Relaxed structures from a DFT study of Pt on Ag's site at the top of the slip by 1/6[11-2] on (111) in Ag (Fm-3m)

They can include metastable forms and reference structures, such as a clean host or a free molecule. Learned potentials proposed many of the starting structures, and made any amorphous part.

A guest at one site (Ag107Pt), relaxed in r2SCAN with the slip held:
108
Lattice="8.7081 -5.0276 0 0 10.0552 0 0.7547 0.4357 21.4072" pbc="T T T"
Ag 5.803 -1.674 1.148
Ag 8.707 -1.676 1.147
Ag 1.451 0.838 1.147
Ag 4.354 0.838 1.147
Ag 7.257 0.838 1.146
Ag 2.903 3.352 1.147
Ag 5.808 3.353 1.149
Ag 8.708 3.351 1.148
Ag 1.451 5.863 1.148
Ag 4.354 5.866 1.146
Ag 7.256 5.866 1.148
Ag 2.902 8.379 1.147
Ag 8.708 -3.351 3.521
Ag 4.347 -0.834 3.527
Ag 7.254 -0.837 3.517
Ag 2.904 1.676 3.521
Ag 5.808 1.677 3.516
Ag 8.708 1.674 3.517
Ag 1.451 4.181 3.527
Ag 4.356 4.191 3.516
Ag 7.264 4.194 3.53
Ag 2.902 6.701 3.517
Ag 5.804 6.704 3.517
Ag 1.452 9.217 3.521
Ag 7.245 -2.508 5.881
Ag 2.892 0.007 5.9
Ag 5.799 0.006 5.891
Ag 8.706 -0.007 5.889
Ag 1.452 2.502 5.9
Ag 4.365 2.52 5.881
Ag 7.264 2.516 5.892
Ag 2.905 5.02 5.891
Ag 5.811 5.033 5.892
Ag 8.72 5.034 5.902
Ag 1.451 7.529 5.881
Ag 4.347 7.543 5.889
Ag 8.716 -1.694 8.249
Pt 1.452 0.838 8.24
Ag 2.891 8.395 8.249
Ag 5.805 -1.676 8.257
Ag 4.326 0.838 8.26
Ag 7.256 0.84 8.257
Ag 2.889 3.328 8.26
Ag 5.805 3.351 8.258
Ag 8.725 3.375 8.261
Ag 1.451 5.865 8.257
Ag 4.355 5.864 8.257
Ag 7.285 5.869 8.261
Ag 6.557 -2.916 10.695
Ag 2.195 -0.388 10.663
Ag 5.111 -0.402 10.695
Ag 8.017 -0.407 10.687
Ag 0.761 2.095 10.663
Ag 3.664 2.115 10.699
Ag 6.562 2.11 10.696
Ag 2.208 4.627 10.695
Ag 5.108 4.628 10.696
Ag 8.005 4.622 10.7
Ag 0.753 7.137 10.695
Ag 3.656 7.146 10.687
Ag 5.11 -2.08 13.063
Ag 8.021 -2.081 13.052
Ag 0.756 0.437 13.058
Ag 3.655 0.433 13.058
Ag 6.56 0.433 13.064
Ag 2.202 2.949 13.058
Ag 5.106 2.948 13.066
Ag 8.011 2.949 13.067
Ag 0.754 5.465 13.063
Ag 3.655 5.464 13.064
Ag 6.56 5.463 13.067
Ag 2.208 7.987 13.052
Ag 8.012 -3.754 15.433
Ag 3.658 -1.241 15.434
Ag 6.563 -1.242 15.432
Ag 2.207 1.274 15.434
Ag 5.108 1.272 15.434
Ag 8.011 1.273 15.434
Ag 0.754 3.788 15.434
Ag 3.656 3.788 15.434
Ag 6.559 3.787 15.437
Ag 2.205 6.304 15.432
Ag 5.108 6.301 15.434
Ag 0.755 8.816 15.433
Ag 6.56 -2.917 17.807
Ag 2.206 -0.402 17.807
Ag 5.109 -0.402 17.807
Ag 8.011 -0.403 17.808
Ag 0.755 2.112 17.807
Ag 3.659 2.112 17.808
Ag 6.56 2.111 17.809
Ag 2.206 4.626 17.807
Ag 5.108 4.626 17.809
Ag 8.011 4.625 17.807
Ag 0.754 7.14 17.807
Ag 3.657 7.139 17.808
Ag 5.108 -2.079 20.18
Ag 8.011 -2.078 20.181
Ag 0.754 0.435 20.18
Ag 3.658 0.436 20.181
Ag 6.56 0.436 20.181
Ag 2.206 2.95 20.181
Ag 5.109 2.95 20.182
Ag 8.012 2.949 20.181
Ag 0.754 5.463 20.18
Ag 3.657 5.463 20.181
Ag 6.56 5.464 20.181
Ag 2.206 7.977 20.181

A guest at one site (Ag107Pt), relaxed in r2SCAN with the slip held:
108
Lattice="8.7081 -5.0276 0 0 10.0552 0 0.7547 0.4357 21.4072" pbc="T T T"
Ag 5.805 -1.678 1.147
Ag 8.707 -1.675 1.147
Ag 8.71 3.353 1.146
Ag 1.45 5.866 1.147
Ag 7.258 5.866 1.146
Ag 2.903 8.378 1.147
Ag 1.458 0.842 1.157
Ag 4.354 0.838 1.152
Ag 7.25 0.842 1.156
Ag 2.903 3.352 1.152
Ag 5.805 3.352 1.152
Ag 4.354 5.857 1.156
Ag 8.712 -3.347 3.519
Ag 4.354 -0.849 3.512
Ag 7.25 -0.836 3.519
Ag 2.915 1.683 3.534
Ag 5.794 1.683 3.535
Ag 8.703 1.68 3.519
Ag 1.442 4.195 3.512
Ag 4.354 4.176 3.535
Ag 7.266 4.195 3.512
Ag 2.901 6.697 3.519
Ag 5.807 6.697 3.519
Ag 1.457 9.219 3.519
Ag 7.257 -2.514 5.885
Ag 2.913 0.019 5.885
Ag 5.795 0.019 5.884
Ag 8.709 0 5.885
Ag 1.473 2.513 5.885
Pt 4.353 2.513 5.881
Ag 7.235 2.514 5.885
Ag 2.914 5.009 5.884
Ag 5.795 5.008 5.885
Ag 8.708 5.028 5.885
Ag 1.452 7.541 5.885
Ag 4.354 7.542 5.885
Ag 4.356 0.853 8.234
Ag 2.917 3.346 8.234
Ag 5.79 3.343 8.235
Ag 5.807 -1.67 8.25
Ag 8.713 -1.68 8.252
Ag 1.442 0.832 8.259
Ag 7.267 0.832 8.258
Ag 8.702 3.347 8.252
Ag 1.457 5.864 8.25
Ag 4.354 5.877 8.258
Ag 7.25 5.862 8.252
Ag 2.902 8.386 8.252
Ag 6.558 -2.915 10.691
Ag 2.206 -0.403 10.693
Ag 5.106 -0.395 10.681
Ag 8.011 -0.404 10.692
Ag 0.755 2.112 10.693
Ag 3.656 2.111 10.687
Ag 6.561 2.116 10.686
Ag 2.211 4.619 10.681
Ag 5.113 4.624 10.686
Ag 8.011 4.625 10.69
Ag 0.754 7.137 10.691
Ag 3.656 7.14 10.692
Ag 5.108 -2.076 13.062
Ag 8.011 -2.078 13.064
Ag 0.754 0.435 13.064
Ag 3.658 0.436 13.063
Ag 6.56 0.436 13.061
Ag 2.206 2.95 13.063
Ag 5.109 2.95 13.063
Ag 8.012 2.949 13.064
Ag 0.756 5.462 13.062
Ag 3.658 5.463 13.061
Ag 6.56 5.464 13.064
Ag 2.206 7.977 13.064
Ag 8.011 -3.753 15.437
Ag 3.657 -1.24 15.436
Ag 6.56 -1.24 15.436
Ag 2.206 1.273 15.436
Ag 5.109 1.273 15.436
Ag 8.011 1.274 15.436
Ag 0.755 3.787 15.436
Ag 3.657 3.788 15.436
Ag 6.561 3.788 15.436
Ag 2.206 6.301 15.436
Ag 5.109 6.301 15.436
Ag 0.755 8.814 15.437
Ag 6.56 -2.916 17.81
Ag 2.207 -0.402 17.81
Ag 5.109 -0.403 17.811
Ag 8.011 -0.403 17.809
Ag 0.755 2.112 17.81
Ag 3.657 2.111 17.809
Ag 6.56 2.112 17.81
Ag 2.206 4.626 17.811
Ag 5.109 4.626 17.81
Ag 8.012 4.626 17.811
Ag 0.755 7.14 17.81
Ag 3.657 7.139 17.809
Ag 5.109 -2.08 20.184
Ag 8.012 -2.078 20.183
Ag 0.757 0.437 20.185
Ag 3.658 0.435 20.184
Ag 6.56 0.435 20.184
Ag 2.206 2.95 20.184
Ag 5.109 2.949 20.184
Ag 8.011 2.95 20.184
Ag 0.753 5.465 20.184
Ag 3.657 5.463 20.184
Ag 6.56 5.463 20.184
Ag 2.206 7.977 20.183

A guest at one site (Ag107Pt), relaxed in r2SCAN with the slip held:
108
Lattice="8.7081 -5.0276 0 0 10.0552 0 0.7547 0.4357 21.4072" pbc="T T T"
Ag 5.799 -1.674 1.148
Ag 8.699 -1.67 1.141
Ag 7.252 0.842 1.149
Ag 5.815 3.357 1.141
Ag 8.714 3.353 1.148
Ag 1.45 5.859 1.148
Ag 4.355 5.859 1.149
Ag 7.261 5.87 1.148
Ag 2.903 8.368 1.141
Ag 1.464 0.845 1.164
Ag 4.342 0.845 1.165
Ag 2.903 3.338 1.165
Ag 8.729 -3.352 3.514
Ag 4.343 -0.819 3.514
Ag 7.257 -0.838 3.514
Pt 2.903 1.676 3.514
Ag 5.784 1.676 3.514
Ag 8.708 1.676 3.514
Ag 1.462 4.171 3.514
Ag 4.344 4.171 3.514
Ag 7.257 4.19 3.514
Ag 2.903 6.704 3.514
Ag 5.805 6.704 3.514
Ag 1.462 9.236 3.514
Ag 7.261 -2.518 5.88
Ag 2.902 0.014 5.863
Ag 5.815 -0.006 5.887
Ag 8.715 -0.002 5.879
Ag 1.463 2.507 5.863
Ag 4.342 2.507 5.864
Ag 7.252 2.509 5.88
Ag 2.903 5.039 5.887
Ag 5.799 5.026 5.88
Ag 8.699 5.022 5.887
Ag 1.45 7.548 5.88
Ag 4.356 7.548 5.879
Ag 8.716 -1.68 8.242
Ag 1.451 0.838 8.247
Ag 4.354 0.838 8.247
Ag 5.797 3.347 8.242
Ag 2.902 3.352 8.247
Ag 2.903 8.388 8.242
Ag 5.807 -1.676 8.253
Ag 7.258 0.837 8.252
Ag 8.706 3.351 8.254
Ag 1.452 5.867 8.253
Ag 4.354 5.867 8.252
Ag 7.255 5.864 8.254
Ag 6.559 -2.916 10.692
Ag 2.206 -0.402 10.69
Ag 5.11 -0.402 10.692
Ag 8.012 -0.404 10.69
Ag 0.755 2.111 10.69
Ag 3.657 2.111 10.691
Ag 6.561 2.113 10.69
Ag 2.207 4.626 10.692
Ag 5.11 4.625 10.69
Ag 8.011 4.625 10.693
Ag 0.754 7.138 10.692
Ag 3.656 7.141 10.69
Ag 5.108 -2.078 13.065
Ag 8.012 -2.079 13.065
Ag 0.754 0.435 13.065
Ag 3.658 0.435 13.065
Ag 6.56 0.436 13.065
Ag 2.206 2.95 13.065
Ag 5.109 2.95 13.065
Ag 8.012 2.949 13.067
Ag 0.755 5.463 13.065
Ag 3.658 5.463 13.065
Ag 6.56 5.464 13.067
Ag 2.206 7.978 13.065
Ag 8.012 -3.753 15.439
Ag 3.658 -1.24 15.44
Ag 6.56 -1.241 15.438
Ag 2.205 1.273 15.438
Ag 5.109 1.274 15.439
Ag 8.011 1.274 15.439
Ag 0.754 3.788 15.44
Ag 3.658 3.788 15.439
Ag 6.56 3.788 15.44
Ag 2.205 6.301 15.438
Ag 5.109 6.301 15.439
Ag 0.756 8.815 15.439
Ag 6.56 -2.916 17.813
Ag 2.206 -0.402 17.814
Ag 5.109 -0.403 17.813
Ag 8.009 -0.401 17.813
Ag 0.755 2.112 17.814
Ag 3.657 2.111 17.813
Ag 6.56 2.112 17.813
Ag 2.206 4.625 17.813
Ag 5.109 4.625 17.813
Ag 8.014 4.627 17.814
Ag 0.755 7.139 17.813
Ag 3.657 7.137 17.813
Ag 5.108 -2.08 20.183
Ag 8.01 -2.077 20.183
Ag 0.762 0.44 20.193
Ag 3.658 0.436 20.189
Ag 6.553 0.44 20.193
Ag 2.206 2.95 20.189
Ag 5.109 2.95 20.188
Ag 8.013 2.95 20.183
Ag 0.753 5.464 20.183
Ag 3.658 5.455 20.193
Ag 6.562 5.464 20.183
Ag 2.206 7.975 20.183

A guest at one site (Ag107Pt), relaxed in r2SCAN with the slip held:
108
Lattice="8.7081 -5.0276 0 0 10.0552 0 0.7547 0.4357 21.4072" pbc="T T T"
Ag 5.805 -1.676 1.143
Ag 8.719 -1.695 1.143
Pt 1.451 0.838 1.143
Ag 4.333 0.838 1.143
Ag 7.257 0.838 1.143
Ag 2.892 3.333 1.143
Ag 5.805 3.352 1.143
Ag 8.718 3.371 1.143
Ag 1.451 5.866 1.143
Ag 4.354 5.866 1.143
Ag 7.278 5.865 1.143
Ag 2.892 8.398 1.143
Ag 8.72 -3.359 3.493
Ag 4.363 -0.843 3.517
Ag 7.263 -0.84 3.509
Ag 2.89 1.669 3.493
Ag 5.801 1.671 3.509
Ag 8.707 1.682 3.509
Ag 1.451 4.201 3.517
Ag 4.348 4.188 3.509
Ag 7.247 4.184 3.517
Ag 2.904 6.71 3.509
Ag 5.81 6.699 3.509
Ag 1.451 9.231 3.493
Ag 7.264 -2.518 5.871
Ag 2.903 0 5.875
Ag 5.807 -0.001 5.881
Ag 8.708 0.002 5.881
Ag 1.451 2.514 5.875
Ag 4.347 2.51 5.871
Ag 7.255 2.513 5.882
Ag 2.903 5.029 5.881
Ag 5.804 5.027 5.882
Ag 8.708 5.028 5.876
Ag 1.451 7.55 5.871
Ag 4.356 7.541 5.881
Ag 5.808 -1.677 8.251
Ag 8.708 -1.675 8.252
Ag 1.452 0.838 8.251
Ag 4.354 0.837 8.252
Ag 7.257 0.838 8.252
Ag 2.902 3.352 8.252
Ag 5.803 3.35 8.251
Ag 8.708 3.352 8.252
Ag 1.452 5.868 8.251
Ag 4.354 5.865 8.252
Ag 7.257 5.865 8.252
Ag 2.903 8.379 8.252
Ag 6.561 -2.916 10.694
Ag 2.206 -0.403 10.694
Ag 5.109 -0.402 10.694
Ag 8.012 -0.402 10.694
Ag 0.754 2.112 10.694
Ag 3.658 2.112 10.694
Ag 6.56 2.111 10.694
Ag 2.206 4.625 10.694
Ag 5.109 4.626 10.694
Ag 8.011 4.625 10.694
Ag 0.755 7.14 10.694
Ag 3.658 7.139 10.694
Ag 5.108 -2.078 13.068
Ag 8.011 -2.078 13.069
Ag 0.754 0.435 13.068
Ag 3.658 0.436 13.068
Ag 6.56 0.436 13.069
Ag 2.206 2.95 13.068
Ag 5.109 2.95 13.069
Ag 8.012 2.949 13.069
Ag 0.754 5.463 13.068
Ag 3.658 5.463 13.069
Ag 6.56 5.464 13.069
Ag 2.206 7.977 13.069
Ag 8.011 -3.754 15.442
Ag 3.657 -1.241 15.442
Ag 6.558 -1.239 15.442
Ag 2.206 1.274 15.442
Ag 5.109 1.274 15.442
Ag 8.012 1.274 15.441
Ag 0.754 3.788 15.442
Ag 3.657 3.787 15.442
Ag 6.562 3.789 15.443
Ag 2.206 6.299 15.442
Ag 5.109 6.302 15.441
Ag 0.755 8.815 15.442
Ag 6.559 -2.915 17.812
Ag 2.206 -0.402 17.818
Ag 5.102 -0.398 17.822
Ag 8.01 -0.402 17.812
Ag 0.755 2.112 17.818
Ag 3.657 2.112 17.818
Ag 6.562 2.112 17.812
Ag 2.206 4.617 17.822
Ag 5.11 4.626 17.812
Ag 8.019 4.629 17.822
Ag 0.755 7.138 17.812
Ag 3.657 7.137 17.812
Ag 5.102 -2.076 20.185
Ag 8.002 -2.073 20.177
Ag 0.767 0.443 20.2
Ag 3.646 0.443 20.201
Ag 6.555 0.44 20.185
Ag 2.206 2.936 20.201
Ag 5.118 2.955 20.177
Ag 8.018 2.951 20.185
Ag 0.753 5.457 20.185
Ag 3.659 5.457 20.185
Ag 6.565 5.468 20.185
Ag 2.206 7.966 20.177

A guest at one site (Ag107Pt), relaxed in r2SCAN with the slip held:
108
Lattice="8.7081 -5.0276 0 0 10.0552 0 0.7547 0.4357 21.4072" pbc="T T T"
Ag 5.812 -1.678 1.138
Ag 8.708 -1.665 1.145
Ag 1.439 0.831 1.122
Ag 4.35 0.833 1.138
Ag 7.255 0.844 1.138
Ag 5.796 3.346 1.145
Ag 2.897 3.35 1.138
Ag 8.708 3.365 1.122
Ag 1.453 5.872 1.138
Ag 4.359 5.861 1.138
Ag 7.268 5.858 1.122
Ag 2.912 8.374 1.145
Ag 8.708 -3.352 3.505
Ag 4.355 -0.839 3.511
Ag 7.257 -0.836 3.511
Ag 2.896 1.672 3.501
Ag 5.804 1.675 3.511
Ag 8.708 1.684 3.501
Ag 1.451 4.191 3.511
Ag 4.353 4.189 3.511
Ag 7.257 4.19 3.505
Ag 2.904 6.703 3.511
Ag 5.813 6.699 3.501
Ag 1.451 9.217 3.505
Ag 7.257 -2.513 5.88
Ag 2.903 0 5.88
Ag 5.805 0 5.881
Ag 8.708 0.003 5.88
Ag 1.451 2.514 5.88
Ag 4.352 2.513 5.88
Ag 7.257 2.514 5.88
Ag 2.902 5.027 5.881
Ag 5.806 5.027 5.88
Ag 8.708 5.028 5.88
Ag 1.452 7.541 5.88
Ag 4.356 7.54 5.88
Ag 5.806 -1.675 8.256
Ag 8.708 -1.676 8.254
Ag 1.452 0.838 8.255
Ag 4.354 0.837 8.255
Ag 7.256 0.838 8.254
Ag 2.902 3.352 8.255
Ag 5.805 3.352 8.254
Ag 8.708 3.351 8.255
Ag 1.452 5.866 8.256
Ag 4.354 5.865 8.254
Ag 7.256 5.866 8.255
Ag 2.903 8.379 8.254
Ag 6.56 -2.916 10.698
Ag 2.206 -0.402 10.697
Ag 5.109 -0.402 10.697
Ag 8.011 -0.402 10.696
Ag 0.755 2.112 10.697
Ag 3.658 2.112 10.697
Ag 6.561 2.112 10.697
Ag 2.206 4.625 10.697
Ag 5.109 4.626 10.697
Ag 8.011 4.625 10.697
Ag 0.755 7.139 10.698
Ag 3.657 7.139 10.696
Ag 5.107 -2.077 13.072
Ag 8.011 -2.078 13.071
Ag 0.755 0.436 13.072
Ag 3.657 0.436 13.071
Ag 6.56 0.436 13.071
Ag 2.206 2.949 13.071
Ag 8.012 2.949 13.072
Ag 5.111 2.951 13.072
Ag 0.755 5.461 13.072
Ag 3.658 5.464 13.071
Ag 6.56 5.464 13.072
Ag 2.206 7.977 13.071
Ag 8.012 -3.754 15.447
Ag 6.558 -1.239 15.441
Ag 2.206 1.274 15.446
Ag 5.11 1.274 15.441
Ag 8.011 1.272 15.441
Ag 3.659 3.788 15.441
Ag 2.206 6.299 15.441
Ag 5.107 6.302 15.441
Ag 0.755 8.815 15.447
Ag 3.65 -1.236 15.451
Ag 0.755 3.779 15.451
Ag 6.567 3.792 15.451
Ag 6.551 -2.91 17.806
Ag 2.194 -0.395 17.83
Ag 5.104 -0.398 17.814
Ag 8.01 -0.409 17.814
Ag 0.755 2.098 17.83
Ag 3.667 2.117 17.806
Ag 6.566 2.113 17.814
Ag 2.207 4.619 17.814
Ag 5.113 4.63 17.814
Ag 8.024 4.632 17.83
Ag 0.755 7.128 17.806
Ag 3.651 7.141 17.814
Ag 5.109 -2.078 20.18
Ag 8.022 -2.097 20.18
Pt 0.755 0.436 20.18
Ag 3.636 0.436 20.18
Ag 6.56 0.435 20.18
Ag 2.196 2.931 20.18
Ag 5.109 2.95 20.18
Ag 8.022 2.968 20.179
Ag 0.755 5.463 20.18
Ag 3.657 5.464 20.18
Ag 6.582 5.463 20.179
Ag 2.195 7.996 20.18
